Relaxed surfaces of Cs2Ni9In7Sb4 (R-3m)

Miller indices refer to the conventional cell with roughly a = 5.3 Å, c = 59.9 Å. A slab's termination, or an adsorbate's site, needn't be the most stable one. Unless it was free, the lattice is the bulk crystal's, which may come from another functional.

A (0001) slab (2 Cs, 7 In, 9 Ni and 4 Sb atoms), relaxed in r2SCAN+rVV10 with the first 10 atoms held:
22
Lattice="5.3121 0 0 -2.6561 4.6004 0 0 0 33.1623" pbc="T T F"
In 0 3.067 12.535
In 0 0 14.45
In 2.656 1.533 14.45
Ni 1.328 0.767 16.581
Ni 3.984 0.767 16.581
In 0 3.067 16.581
Ni 2.656 3.067 16.581
In 0 0 18.712
In 2.656 1.533 18.712
In 0 3.067 20.627
Cs 0 3.067 7.974
Sb 0 0 10.271
Sb 2.656 1.533 10.271
Ni 1.328 0.767 12.292
Ni 3.984 0.767 12.292
Ni 2.656 3.067 12.292
Ni 1.328 0.767 20.87
Ni 3.984 0.767 20.87
Ni 2.656 3.067 20.87
Sb 0 0 22.891
Sb 2.656 1.533 22.891
Cs 0 3.067 25.188
